Relaxed surfaces of Mn3CaSi2O8 (Pmn21)

Miller indices refer to the conventional cell with roughly a = 6.4 Å, b = 10.9 Å, c = 4.9 Å. A slab's termination, or an adsorbate's site, needn't be the most stable one. Unless it was free, the lattice is the bulk crystal's, which may come from another functional.

A (010) slab with OH added as an adsorbate (4 Ca, 1 H, 12 Mn, 33 O and 8 Si atoms, net moment 1 μB), relaxed in r2SCAN+U with the first 18 atoms held:
58
Lattice="4.9161 0 0 0 12.7824 0 0 0 25.2879" pbc="T T F"
Mn 4.499 0.003 6.742
Mn 4.506 6.393 6.737
O 3.954 1.848 6.866
O 3.953 4.55 6.866
O 3.955 8.236 6.869
O 3.955 10.939 6.868
Si 4.554 3.199 7.569
Si 4.555 9.588 7.571
O 1.231 3.2 7.759
O 1.232 9.586 7.762
O 1.117 0.002 8.091
O 1.115 6.394 8.096
Mn 2.432 11.129 8.546
Mn 2.43 1.661 8.551
Mn 2.431 4.738 8.553
Mn 2.433 8.047 8.551
O 3.803 3.199 9.063
O 3.803 9.589 9.064
O 3.719 0.008 9.503
O 3.718 6.388 9.509
Si 0.419 0.008 9.616
Si 0.419 6.387 9.622
O 1.078 1.307 10.342
O 1.078 5.087 10.345
O 1.092 7.683 10.34
O 1.09 11.494 10.336
Ca 0.088 9.588 11.042
Ca 0.034 3.198 11.078
Ca 2.546 0.003 11.721
Ca 2.547 6.385 11.729
O 3.562 8.293 12.431
O 3.567 10.888 12.43
O 3.52 1.9 12.509
O 3.512 4.477 12.51
Si 2.818 3.187 13.221
Si 2.904 9.591 13.156
O 1.197 3.182 13.271
O 1.287 9.595 13.267
O 1.384 0.003 13.709
O 1.359 6.386 13.694
Mn 4.905 1.553 14.249
Mn 0.016 7.941 14.217
Mn 0.028 11.231 14.217
Mn 4.895 4.828 14.271
O 3.606 9.592 14.678
O 3.447 3.184 14.778
O 3.734 6.405 14.979
O 3.754 12.768 15.003
Si 2.143 6.385 15.166
Si 2.162 12.777 15.182
O 1.588 4.993 15.822
O 1.6 1.378 15.861
O 1.541 7.727 15.885
O 1.557 11.44 15.904
Mn 2.084 9.578 16.043
Mn 2.052 3.194 16.181
O 1.069 3.186 17.695
H 0.877 2.265 17.907

A (010) slab with OH added as an adsorbate (4 Ca, 1 H, 12 Mn, 33 O and 8 Si atoms, net moment 1 μB), relaxed in r2SCAN+U with the first 18 atoms held:
58
Lattice="4.9161 0 0 0 12.7824 0 0 0 25.2879" pbc="T T F"
Mn 4.499 0.003 6.742
Mn 4.506 6.393 6.737
O 3.954 1.848 6.866
O 3.953 4.55 6.866
O 3.955 8.236 6.869
O 3.955 10.939 6.868
Si 4.554 3.199 7.569
Si 4.555 9.588 7.571
O 1.231 3.2 7.759
O 1.232 9.586 7.762
O 1.117 0.002 8.091
O 1.115 6.394 8.096
Mn 2.432 11.129 8.546
Mn 2.43 1.661 8.551
Mn 2.431 4.738 8.553
Mn 2.433 8.047 8.551
O 3.803 3.199 9.063
O 3.803 9.589 9.064
O 3.719 0.007 9.503
O 3.718 6.388 9.508
Si 0.419 0.007 9.617
Si 0.418 6.388 9.621
O 1.078 1.307 10.342
O 1.078 5.088 10.345
O 1.09 7.684 10.34
O 1.09 11.494 10.336
Ca 0.086 9.589 11.044
Ca 0.035 3.199 11.077
Ca 2.544 0.005 11.722
Ca 2.545 6.388 11.728
O 3.558 8.296 12.43
O 3.565 10.891 12.436
O 3.516 1.904 12.506
O 3.511 4.48 12.506
Si 2.816 3.192 13.217
Si 2.9 9.593 13.158
O 1.196 3.185 13.265
O 1.283 9.596 13.269
O 1.375 0.004 13.708
O 1.356 6.389 13.691
Mn 4.903 1.556 14.246
Mn 0.01 7.938 14.215
Mn 0.02 11.234 14.219
Mn 4.894 4.83 14.269
O 3.601 9.591 14.681
O 3.445 3.189 14.774
O 3.73 6.403 14.981
O 3.748 12.774 15.004
Si 2.156 -0.001 15.18
Si 2.139 6.385 15.165
O 1.581 4.991 15.817
O 1.594 1.385 15.855
O 1.537 7.727 15.884
O 1.553 11.444 15.904
Mn 2.077 9.58 16.045
Mn 2.06 3.192 16.18
O 1.163 3.191 17.746
H 0.96 2.277 17.979

A (010) slab with O added as an adsorbate (4 Ca, 12 Mn, 33 O and 8 Si atoms), relaxed in r2SCAN+U with the first 18 atoms held:
57
Lattice="4.9161 0 0 0 12.7824 0 0 0 25.2879" pbc="T T F"
Mn 4.499 0.003 6.742
Mn 4.506 6.393 6.737
O 3.954 1.848 6.866
O 3.953 4.55 6.866
O 3.955 8.236 6.869
O 3.955 10.939 6.868
Si 4.554 3.199 7.569
Si 4.555 9.588 7.571
O 1.231 3.2 7.759
O 1.232 9.586 7.762
O 1.117 0.002 8.091
O 1.115 6.394 8.096
Mn 2.432 11.129 8.546
Mn 2.43 1.661 8.551
Mn 2.431 4.738 8.553
Mn 2.433 8.047 8.551
O 3.803 3.199 9.063
O 3.803 9.589 9.064
O 3.722 0.02 9.515
O 3.722 6.379 9.523
Si 0.422 0.012 9.624
Si 0.422 6.386 9.623
O 1.1 1.328 10.318
O 1.099 7.681 10.333
O 1.102 11.498 10.333
O 1.091 5.09 10.356
Ca 0.068 3.198 11.037
Ca 0.077 9.579 11.005
Ca 2.452 0.046 11.83
Ca 2.519 6.416 11.763
O 3.543 1.973 12.436
O 3.554 8.282 12.446
O 3.485 10.869 12.36
O 3.579 4.549 12.58
O 0.517 0.073 13.128
O 1.211 9.548 13.097
Si 2.811 9.557 13.104
Si 2.911 3.233 13.238
O 1.305 3.218 13.444
O 1.367 6.479 13.763
Mn 4.661 11.319 13.903
Mn 4.687 1.375 14.146
Mn 4.911 4.963 14.302
Mn 0.037 8.08 14.316
O 3.191 0.046 14.519
O 3.562 9.764 14.59
O 3.668 3.025 14.744
O 3.742 6.489 15.058
Si 2.143 6.511 15.252
O 0.968 11.364 15.261
O 1.186 1.224 15.728
Si 2.048 12.564 15.68
Mn 1.838 3.123 15.845
O 1.579 5.085 15.891
O 1.62 7.936 15.888
Mn 2.206 9.892 16.273
O 2.675 11.773 16.926

A (010) slab with O2H added as an adsorbate (4 Ca, 1 H, 12 Mn, 34 O and 8 Si atoms, net moment 1 μB), relaxed in r2SCAN+U with the first 18 atoms held:
59
Lattice="4.9161 0 0 0 12.7824 0 0 0 25.2879" pbc="T T F"
Mn 4.499 0.003 6.742
Mn 4.506 6.393 6.737
O 3.954 1.848 6.866
O 3.953 4.55 6.866
O 3.955 8.236 6.869
O 3.955 10.939 6.868
Si 4.554 3.199 7.569
Si 4.555 9.588 7.571
O 1.231 3.2 7.759
O 1.232 9.586 7.762
O 1.117 0.002 8.091
O 1.115 6.394 8.096
Mn 2.432 11.129 8.546
Mn 2.43 1.661 8.551
Mn 2.431 4.738 8.553
Mn 2.433 8.047 8.551
O 3.803 3.199 9.063
O 3.803 9.589 9.064
O 3.715 6.41 9.509
O 3.725 12.777 9.509
Si 0.415 6.405 9.62
Si 0.425 12.778 9.619
O 1.101 1.292 10.331
O 1.09 5.116 10.343
O 1.077 7.707 10.344
O 1.095 11.484 10.348
Ca 0.086 3.191 11.021
Ca 0.068 9.604 11.077
Ca 2.528 6.434 11.73
Ca 2.542 0.022 11.754
O 3.556 1.923 12.402
O 3.537 4.522 12.362
O 3.564 8.312 12.517
O 3.584 10.914 12.504
Si 2.872 3.219 13.097
O 1.258 3.23 13.165
Si 2.923 9.624 13.242
O 1.306 9.632 13.392
O 1.415 0.103 13.784
O 1.355 6.403 13.753
Mn 0.002 4.854 14.056
Mn 0.071 1.673 14.302
Mn 4.874 7.914 14.332
Mn 0.043 11.327 14.289
O 3.595 3.276 14.596
O 3.632 9.618 14.765
O 3.794 0.098 15.048
O 3.684 6.31 15.082
Si 2.202 0.127 15.259
Si 2.084 6.335 15.256
O 1.694 1.571 15.901
O 1.458 4.912 15.892
O 1.515 7.707 15.962
Mn 2.01 9.625 16.023
O 1.605 11.544 15.96
Mn 2.543 3.28 16.321
H 4.779 4.563 16.828
O 4.029 2.839 17.366
O 4.01 4.264 17.398

A (010) slab with O2H added as an adsorbate (4 Ca, 1 H, 12 Mn, 34 O and 8 Si atoms, net moment 1 μB), relaxed in r2SCAN+U with the first 18 atoms held:
59
Lattice="4.9161 0 0 0 12.7824 0 0 0 25.2879" pbc="T T F"
Mn 4.499 0.003 6.742
Mn 4.506 6.393 6.737
O 3.954 1.848 6.866
O 3.953 4.55 6.866
O 3.955 8.236 6.869
O 3.955 10.939 6.868
Si 4.554 3.199 7.569
Si 4.555 9.588 7.571
O 1.231 3.2 7.759
O 1.232 9.586 7.762
O 1.117 0.002 8.091
O 1.115 6.394 8.096
Mn 2.432 11.129 8.546
Mn 2.43 1.661 8.551
Mn 2.431 4.738 8.553
Mn 2.433 8.047 8.551
O 3.803 3.199 9.063
O 3.803 9.589 9.064
O 3.712 6.408 9.507
O 3.722 12.775 9.507
Si 0.412 6.402 9.619
Si 0.422 12.775 9.618
O 1.098 1.288 10.332
O 1.083 5.11 10.341
O 1.075 7.703 10.345
O 1.087 11.478 10.346
Ca 0.079 3.185 11.022
Ca 0.061 9.595 11.077
Ca 2.518 6.419 11.732
Ca 2.536 0.007 11.751
O 3.547 1.909 12.401
O 3.525 4.506 12.366
O 3.557 8.293 12.517
O 3.568 10.893 12.505
Si 2.859 3.203 13.097
O 1.245 3.212 13.161
Si 2.91 9.602 13.242
O 1.293 9.607 13.392
O 1.391 0.075 13.77
O 1.34 6.381 13.754
Mn 4.904 4.831 14.068
Mn 0.047 1.647 14.28
Mn 4.858 7.889 14.332
Mn 0.021 11.305 14.287
O 3.576 3.252 14.6
O 3.616 9.595 14.766
O 3.766 0.079 15.039
O 3.667 6.287 15.086
Si 2.174 0.103 15.247
Si 2.068 6.31 15.258
O 1.65 1.545 15.884
O 1.438 4.886 15.888
O 1.498 7.68 15.966
Mn 1.986 9.601 16.016
O 1.58 11.523 15.953
Mn 2.501 3.242 16.312
H 4.74 4.477 16.839
O 3.95 2.77 17.381
O 3.965 4.199 17.406

A (010) slab with O2H added as an adsorbate (4 Ca, 1 H, 12 Mn, 34 O and 8 Si atoms, net moment 1 μB), relaxed in r2SCAN+U with the first 18 atoms held:
59
Lattice="4.9161 0 0 0 12.7824 0 0 0 25.2879" pbc="T T F"
Mn 4.499 0.003 6.742
Mn 4.506 6.393 6.737
O 3.954 1.848 6.866
O 3.953 4.55 6.866
O 3.955 8.236 6.869
O 3.955 10.939 6.868
Si 4.554 3.199 7.569
Si 4.555 9.588 7.571
O 1.231 3.2 7.759
O 1.232 9.586 7.762
O 1.117 0.002 8.091
O 1.115 6.394 8.096
Mn 2.432 11.129 8.546
Mn 2.43 1.661 8.551
Mn 2.431 4.738 8.553
Mn 2.433 8.047 8.551
O 3.803 3.199 9.063
O 3.803 9.589 9.064
O 3.716 6.4 9.509
O 3.718 12.779 9.503
Si 0.419 -0.001 9.617
Si 0.416 6.396 9.621
O 1.086 1.295 10.337
O 1.083 5.1 10.342
O 1.083 7.694 10.344
O 1.085 11.484 10.341
Ca 0.064 3.195 11.051
Ca 0.069 9.59 11.055
Ca 2.534 0.004 11.737
Ca 2.533 6.395 11.73
O 3.525 1.91 12.425
O 3.533 4.502 12.436
O 3.563 8.283 12.475
O 3.555 10.881 12.464
O 1.231 3.21 13.234
Si 2.85 3.203 13.15
Si 2.901 9.585 13.196
O 1.283 9.583 13.327
O 1.358 0.037 13.736
O 1.377 6.374 13.748
Mn 4.903 1.587 14.249
Mn 4.91 4.816 14.21
Mn 0.002 7.919 14.26
Mn 0.003 11.259 14.253
O 3.535 3.202 14.667
O 3.606 9.586 14.72
O 3.724 0.021 15.01
O 3.735 6.362 15.07
Si 2.133 0.034 15.217
Si 2.136 6.373 15.233
O 1.578 1.423 15.9
O 1.558 4.995 15.923
O 1.537 7.724 15.94
O 1.535 11.462 15.919
Mn 2.052 9.597 16.047
Mn 2.194 3.205 16.235
O 4.485 3.764 17.346
H 4.476 4.738 17.347
O 3.21 3.381 17.793

A (010) slab with O2H added as an adsorbate (4 Ca, 1 H, 12 Mn, 34 O and 8 Si atoms, net moment 1 μB), relaxed in r2SCAN+U with the first 18 atoms held:
59
Lattice="4.9161 0 0 0 12.7824 0 0 0 25.2879" pbc="T T F"
Mn 4.499 0.003 6.742
Mn 4.506 6.393 6.737
O 3.954 1.848 6.866
O 3.953 4.55 6.866
O 3.955 8.236 6.869
O 3.955 10.939 6.868
Si 4.554 3.199 7.569
Si 4.555 9.588 7.571
O 1.231 3.2 7.759
O 1.232 9.586 7.762
O 1.117 0.002 8.091
O 1.115 6.394 8.096
Mn 2.432 11.129 8.546
Mn 2.43 1.661 8.551
Mn 2.431 4.738 8.553
Mn 2.433 8.047 8.551
O 3.803 3.199 9.063
O 3.803 9.589 9.064
O 3.718 0.004 9.502
O 3.718 6.391 9.51
Si 0.419 0.004 9.616
Si 0.418 6.391 9.621
O 1.079 1.303 10.34
O 1.082 5.092 10.342
O 1.088 7.688 10.341
O 1.087 11.489 10.337
Ca 0.044 3.201 11.065
Ca 0.078 9.587 11.054
Ca 2.541 0.001 11.722
Ca 2.537 6.388 11.733
O 3.555 8.288 12.449
O 3.553 10.883 12.447
O 3.517 1.908 12.475
O 3.523 4.49 12.491
O 1.206 3.198 13.233
Si 2.823 3.198 13.187
Si 2.892 9.585 13.174
O 1.276 9.585 13.297
O 1.358 0.001 13.699
O 1.354 6.386 13.711
Mn 4.911 1.564 14.212
Mn 4.908 7.921 14.237
Mn 4.909 11.247 14.236
Mn 4.912 4.818 14.269
O 3.482 3.183 14.735
O 3.595 9.586 14.697
O 3.721 0.019 14.999
O 3.72 6.377 15.017
Si 2.128 0.021 15.18
Si 2.124 6.362 15.192
O 1.553 1.425 15.822
O 1.563 4.97 15.854
O 1.535 7.712 15.919
O 1.531 11.46 15.9
Mn 2.036 9.588 16.024
Mn 2.269 3.141 16.25
O 1.817 3.154 18.032
O 2.977 4 18.104
H 2.579 4.889 18.084

A (010) slab with O2H added as an adsorbate (4 Ca, 1 H, 12 Mn, 34 O and 8 Si atoms, net moment 1 μB), relaxed in r2SCAN+U with the first 18 atoms held:
59
Lattice="4.9161 0 0 0 12.7824 0 0 0 25.2879" pbc="T T F"
Mn 4.499 0.003 6.742
Mn 4.506 6.393 6.737
O 3.954 1.848 6.866
O 3.953 4.55 6.866
O 3.955 8.236 6.869
O 3.955 10.939 6.868
Si 4.554 3.199 7.569
Si 4.555 9.588 7.571
O 1.231 3.2 7.759
O 1.232 9.586 7.762
O 1.117 0.002 8.091
O 1.115 6.394 8.096
Mn 2.432 11.129 8.546
Mn 2.43 1.661 8.551
Mn 2.431 4.738 8.553
Mn 2.433 8.047 8.551
O 3.803 3.199 9.063
O 3.803 9.589 9.064
O 3.718 0.004 9.502
O 3.718 6.391 9.51
Si 0.419 0.004 9.616
Si 0.418 6.391 9.621
O 1.08 1.303 10.34
O 1.082 5.092 10.343
O 1.088 7.687 10.341
O 1.087 11.49 10.337
Ca 0.045 3.201 11.065
Ca 0.079 9.588 11.053
Ca 2.542 0.001 11.722
Ca 2.539 6.388 11.733
O 3.556 8.289 12.448
O 3.555 10.883 12.446
O 3.52 1.907 12.479
O 3.525 4.49 12.493
O 1.21 3.196 13.237
Si 2.826 3.197 13.191
Si 2.894 9.586 13.173
O 1.277 9.585 13.296
O 1.362 0 13.7
O 1.357 6.389 13.709
Mn 4.914 1.563 14.214
Mn 4.908 7.921 14.236
Mn 4.913 11.246 14.236
Mn 4.915 4.82 14.265
O 3.485 3.185 14.74
O 3.597 9.586 14.697
O 3.726 0.018 15
O 3.72 6.377 15.017
Si 2.133 0.019 15.18
Si 2.124 6.364 15.19
O 1.558 1.423 15.822
O 1.558 4.972 15.851
O 1.534 7.712 15.919
O 1.535 11.459 15.901
Mn 2.038 9.586 16.023
Mn 2.259 3.142 16.246
O 1.774 3.148 18.017
O 2.909 4.018 18.136
H 2.494 4.897 18.075

A (010) slab (4 Ca, 12 Mn, 32 O and 8 Si atoms), relaxed in r2SCAN+U with the first 18 atoms held:
56
Lattice="4.9161 0 0 0 12.7824 0 0 0 25.2879" pbc="T T F"
Mn 4.499 0.003 6.742
Mn 4.506 6.393 6.737
O 3.954 1.848 6.866
O 3.953 4.55 6.866
O 3.955 8.236 6.869
O 3.955 10.939 6.868
Si 4.554 3.199 7.569
Si 4.555 9.588 7.571
O 1.231 3.2 7.759
O 1.232 9.586 7.762
O 1.117 0.002 8.091
O 1.115 6.394 8.096
Mn 2.432 11.129 8.546
Mn 2.43 1.661 8.551
Mn 2.431 4.738 8.553
Mn 2.433 8.047 8.551
O 3.803 3.199 9.063
O 3.803 9.589 9.064
O 3.717 0.003 9.502
O 3.715 6.393 9.508
Si 0.417 0.002 9.615
Si 0.415 6.393 9.62
O 1.084 1.299 10.337
O 1.083 5.096 10.341
O 1.083 7.69 10.342
O 1.084 11.488 10.338
Ca 0.069 3.198 11.055
Ca 0.069 9.59 11.055
Ca 2.527 0.002 11.732
Ca 2.527 6.393 11.735
O 3.54 1.9 12.448
O 3.541 4.494 12.449
O 3.541 8.292 12.449
O 3.541 10.886 12.449
Si 2.874 3.197 13.171
Si 2.874 9.589 13.171
O 1.257 3.197 13.284
O 1.258 9.589 13.285
O 1.345 0.002 13.723
O 1.344 6.393 13.725
Mn 4.888 1.54 14.238
Mn 4.888 4.853 14.24
Mn 4.888 7.932 14.239
Mn 4.889 11.245 14.239
O 3.574 3.197 14.695
O 3.575 9.589 14.696
O 3.689 0.002 15.027
O 3.688 6.393 15.027
Si 2.096 0.002 15.217
Si 2.095 6.393 15.218
O 1.496 1.353 15.92
O 1.496 5.042 15.921
O 1.496 7.744 15.921
O 1.496 11.433 15.92
Mn 2.043 3.197 16.048
Mn 2.043 9.589 16.047
